Relaxed structures: Fm-3m PbS(110) on Fd-3m La2Hf2O7(110)

3 cells of PbS(110) on 1 of La2Hf2O7(110), with [1-1-2] along [1-10]; the film is strained by +4.3% and +4.3% in the plane and −3.5% along its normal. The learned potential PET-MAD placed the film on the substrate, for up to three pairs of terminations. DFT then relaxed up to 6 Å on each side of the interface, with the rest of the substrate held and the rest of the film rigid, and the same atoms of each slab alone.

The interface (20 Hf, 20 La, 70 O, 33 Pb and 33 S atoms), relaxed in r2SCAN+rVV10:
176
Lattice="7.5917 0 0 0 10.7363 0 0 0 56" pbc="T T F"
O 1.687 8.109 7.412
O 5.905 8.106 7.417
La 3.79 9.571 7.622
Hf 7.59 9.229 7.756
O 1.476 0.012 7.973
O 6.118 0.011 7.971
O 3.797 0.723 9.25
La 1.924 6.697 9.384
La 5.668 6.697 9.382
O 3.793 8.301 9.439
O 0 2.124 9.504
O 3.796 5.185 9.493
O 0.001 5.505 9.521
Hf 1.805 1.203 9.574
Hf 5.788 1.2 9.573
O 0.002 8.545 9.568
O 2.256 2.701 10.939
O 5.335 2.703 10.935
O 1.581 10.7 11.075
O 6.01 10.699 11.077
La 7.59 4.045 11.239
Hf 3.795 4.097 11.264
Hf 0 9.323 11.465
La 3.795 9.255 11.48
O 6.014 8.072 11.749
O 2.236 5.364 11.761
O 5.355 5.362 11.763
O 1.579 8.074 11.752
O 3.796 0 13.285
La 1.898 1.342 13.285
La 5.694 1.342 13.285
O 0 2.684 13.285
O 3.796 3.165 13.285
O 0 5.849 13.285
Hf 1.898 6.71 13.285
Hf 5.694 6.71 13.285
O 3.796 7.572 13.285
O 0 10.256 13.285
O 2.238 5.368 14.843
O 5.354 5.368 14.843
O 1.558 8.052 14.843
O 6.034 8.052 14.843
La 0 4.026 15.183
Hf 3.796 4.026 15.183
Hf 0 9.394 15.183
La 3.796 9.394 15.183
O 1.558 0 15.522
O 6.034 0 15.522
O 2.238 2.684 15.522
O 5.354 2.684 15.522
O 3.796 0.481 17.081
Hf 1.898 1.342 17.081
Hf 5.694 1.342 17.081
O 0 2.203 17.081
O 3.796 4.887 17.081
O 0 5.368 17.081
La 1.898 6.71 17.081
La 5.694 6.71 17.081
O 3.796 8.052 17.081
O 0 8.533 17.081
O 1.558 0 18.639
O 6.034 0 18.639
O 2.238 2.684 18.639
O 5.354 2.684 18.639
La 0 4.026 18.978
Hf 3.796 4.026 18.978
Hf 0 9.394 18.978
La 3.796 9.394 18.978
O 2.238 5.368 19.318
O 5.354 5.368 19.318
O 1.558 8.052 19.318
O 6.034 8.052 19.318
La 1.915 1.409 20.858
La 5.662 1.41 20.89
O 0.007 2.737 20.942
O 3.789 3.202 20.915
O 0.001 5.835 20.868
Hf 1.882 6.661 20.872
Hf 5.714 6.673 20.854
O 3.804 7.536 20.878
O 7.566 10.354 20.869
O 3.775 10.711 20.912
O 1.498 8.187 22.189
O 2.285 5.382 22.417
O 5.394 5.387 22.445
O 6.026 8.069 22.406
La 3.66 9.144 22.674
Hf 7.577 9.388 22.691
La 0.08 4.106 22.949
Hf 3.816 4.124 22.922
O 1.616 0.024 23.117
O 5.899 10.719 23.079
O 5.359 2.708 23.153
O 2.218 2.775 23.228
Hf 5.725 1.257 24.547
Hf 1.779 1.306 24.601
La 5.801 6.79 24.572
O 0.059 8.608 24.578
O 7.536 2.128 24.735
O 3.918 5.073 24.758
O 0.145 5.533 24.756
O 3.701 8.154 24.825
O 3.758 1.123 25.158
La 2.139 6.356 25.514
O 5.939 10.541 25.997
O 1.515 10.675 26.071
Hf 7.553 9.324 26.419
La 3.692 9.712 26.546
O 6.34 7.713 26.777
O 1.622 8.223 27.123
Pb 4.206 2.501 27.873
S 1.763 3.577 27.946
Pb 6.383 5.784 27.962
S 3.916 6.719 28.328
S 7.227 10.258 28.895
S 3.485 0.275 29.282
Pb 1.754 8.604 29.344
Pb 0.383 2.052 29.913
Pb 2.699 5.136 30.188
S 0.006 6.601 30.242
S 5.351 3.332 30.268
Pb 5.344 8.972 30.302
Pb 4.086 1.627 32.218
Pb 6.464 5.041 32.339
S 1.136 3.389 32.449
S 3.609 7.033 32.45
S 6.188 10.59 32.448
Pb 1.37 8.597 32.666
Pb 0.002 1.531 34.404
S 5.064 3.32 34.404
Pb 2.533 5.11 34.404
S 0.002 6.899 34.404
Pb 5.064 8.688 34.404
S 2.533 10.478 34.404
Pb 3.798 1.531 36.432
S 1.268 3.32 36.432
Pb 6.329 5.11 36.432
S 3.798 6.899 36.432
Pb 1.268 8.688 36.432
S 6.329 10.478 36.432
Pb 0.002 1.531 38.46
S 5.064 3.32 38.46
Pb 2.533 5.11 38.46
S 0.002 6.899 38.46
Pb 5.064 8.688 38.46
S 2.533 10.478 38.46
Pb 3.798 1.531 40.488
S 1.268 3.32 40.488
Pb 6.329 5.11 40.488
S 3.798 6.899 40.488
Pb 1.268 8.688 40.488
S 6.329 10.478 40.488
Pb 0.002 1.531 42.516
S 5.064 3.32 42.516
Pb 2.533 5.11 42.516
S 0.002 6.899 42.516
Pb 5.064 8.688 42.516
S 2.533 10.478 42.516
Pb 3.671 1.619 44.486
S 1.466 3.178 44.46
Pb 6.202 5.198 44.486
S 3.997 6.756 44.46
Pb 1.141 8.776 44.486
S 6.527 10.335 44.46
Pb 7.533 1.575 46.724
Pb 2.472 5.154 46.724
Pb 5.003 8.732 46.724
S 4.942 3.395 46.799
S 7.473 6.973 46.799
S 2.411 10.552 46.799
S 1.345 3.266 48.487
S 3.875 6.845 48.487
S 6.406 10.424 48.487
Pb 3.492 1.741 48.556
Pb 6.023 5.319 48.556
Pb 0.962 8.898 48.556

The strained slab of Fm-3m PbS(110) alone (33 Pb and 33 S atoms), relaxed in r2SCAN+rVV10:
66
Lattice="7.5917 0 0 0 10.7363 0 0 0 33.6" pbc="T T F"
Pb 3.476 1.786 6.723
Pb 6.008 5.364 6.723
Pb 0.947 8.942 6.723
S 1.333 3.3 6.789
S 3.865 6.879 6.79
S 6.395 10.456 6.79
Pb 7.476 1.641 8.547
S 4.96 3.42 8.478
Pb 2.414 5.219 8.546
S 7.49 6.999 8.479
Pb 4.945 8.798 8.548
S 2.429 10.577 8.479
Pb 3.66 1.663 10.774
S 1.457 3.219 10.803
Pb 6.19 5.243 10.775
S 3.986 6.798 10.803
Pb 1.129 8.821 10.775
S 6.517 10.377 10.803
Pb 0.006 1.56 12.744
S 5.067 3.35 12.744
Pb 2.537 5.139 12.744
S 0.006 6.928 12.744
Pb 5.067 8.718 12.744
S 2.537 10.507 12.744
Pb 3.802 1.56 14.772
S 1.271 3.35 14.772
Pb 6.332 5.139 14.772
S 3.802 6.928 14.772
Pb 1.271 8.718 14.772
S 6.332 10.507 14.772
Pb 0.006 1.56 16.8
S 5.067 3.35 16.8
Pb 2.537 5.139 16.8
S 0.006 6.928 16.8
Pb 5.067 8.718 16.8
S 2.537 10.507 16.8
Pb 3.802 1.56 18.828
S 1.271 3.35 18.828
Pb 6.332 5.139 18.828
S 3.802 6.928 18.828
Pb 1.271 8.718 18.828
S 6.332 10.507 18.828
Pb 0.006 1.56 20.856
S 5.067 3.35 20.856
Pb 2.537 5.139 20.856
S 0.006 6.928 20.856
Pb 5.067 8.718 20.856
S 2.537 10.507 20.856
Pb 3.675 1.648 22.825
S 1.47 3.207 22.8
Pb 6.205 5.227 22.825
S 4 6.786 22.8
Pb 1.144 8.806 22.825
S 6.531 10.364 22.8
Pb 7.537 1.604 25.063
S 4.946 3.424 25.138
Pb 2.476 5.183 25.063
S 7.476 7.003 25.138
Pb 5.006 8.762 25.063
S 2.415 10.582 25.138
S 1.349 3.296 26.827
S 3.879 6.874 26.827
S 6.41 10.453 26.827
Pb 3.496 1.77 26.896
Pb 6.026 5.349 26.896
Pb 0.965 8.928 26.896
